Relaxed surfaces of BaSiN2 (Cmce)

Miller indices refer to the conventional cell with roughly a = 5.6 Å, b = 11.4 Å, c = 7.6 Å. A slab's termination, or an adsorbate's site, needn't be the most stable one. Unless it was free, the lattice is the bulk crystal's, which may come from another functional.

A (010) slab with H added as an adsorbate (Ba8HN16Si8, net moment 0.6 μB), relaxed in r2SCAN with the first 18 atoms held:
33
Lattice="5.6117 0 0 0 7.594 0 0 0 25.2741" pbc="T T F"
Ba 2.806 4.167 6.735
Ba 0 7.224 6.735
N 0 4.447 7.372
N 2.806 6.945 7.372
N 1.403 1.899 7.472
N 4.209 1.899 7.472
Si 2.806 1.031 7.944
Si 0 2.766 7.944
Si 0 4.873 9.098
Si 2.806 6.518 9.098
N 1.403 5.696 9.648
N 4.209 5.696 9.648
N 2.806 0.592 9.678
N 0 3.205 9.678
Ba 0 0.523 10.418
Ba 2.806 3.274 10.418
Ba 0 4.32 12.356
Ba 2.806 7.071 12.356
N 1.403 1.899 13.126
N 4.209 1.898 13.137
N 2.765 4.416 13.171
N 0.041 6.976 13.171
Si 0.009 1.091 13.701
Si 2.797 2.706 13.701
Si 2.867 4.789 14.879
Si 5.552 6.602 14.878
N 5.598 0.67 15.433
N 2.82 3.127 15.433
N 1.404 5.696 15.441
N 4.21 5.695 15.387
Ba 2.875 0.51 16.284
Ba 5.544 3.287 16.285
H 1.404 5.696 16.467

A (010) slab with H added as an adsorbate (Ba8HN16Si8, net moment 0.3 μB), relaxed in r2SCAN with the first 18 atoms held:
33
Lattice="5.6117 0 0 0 7.594 0 0 0 25.2741" pbc="T T F"
Ba 2.806 4.167 6.735
Ba 0 7.224 6.735
N 0 4.447 7.372
N 2.806 6.945 7.372
N 1.403 1.899 7.472
N 4.209 1.899 7.472
Si 2.806 1.031 7.944
Si 0 2.766 7.944
Si 0 4.873 9.098
Si 2.806 6.518 9.098
N 1.403 5.696 9.648
N 4.209 5.696 9.648
N 2.806 0.592 9.678
N 0 3.205 9.678
Ba 0 0.523 10.418
Ba 2.806 3.274 10.418
Ba 0 4.32 12.356
Ba 2.806 7.071 12.356
N 1.407 1.892 13.046
N 4.213 1.905 13.022
N 2.802 4.367 13.028
N 5.603 7.023 13.028
Si 5.606 1.101 13.626
Si 2.812 2.695 13.626
Si 2.801 4.809 14.772
Si 5.594 6.582 14.772
N 1.385 5.685 15.186
N 4.19 5.707 15.192
N 5.602 0.658 15.325
N 2.812 3.138 15.325
Ba 2.696 0.479 16.326
Ba 0.086 3.316 16.325
H 1.393 1.901 18.053
